Relaxed crystal structures

Sr4MnAs4 (P42/nmc), relaxed in r2SCAN:
{"group": "P4_2/nmc", "origin": 2, "cell": {"a": 9.003, "c": 6.515}, "sites": [["Sr", "8g", 0.25, 0.0204, 0.5659], ["Mn", "2a", 0.75, 0.25, 0.75], ["As", "8g", 0.25, 0.5218, 0.0523]]}

Cs2Cr3Te6 (C2/m), relaxed in r2SCAN:
{"group": "C2/m", "cell": {"a": 6.914, "b": 11.998, "c": 9.372, "beta": 104.27}, "sites": [["Cs", "4g", 0, 0.1667, 0], ["Cr", "2c", 0, 0, 0.5], ["Cr", "4h", 0, 0.3325, 0.5], ["Te", "4i", 0.281, 0, 0.333], ["Te", "8j", 0.2236, 0.1651, 0.6669]]}
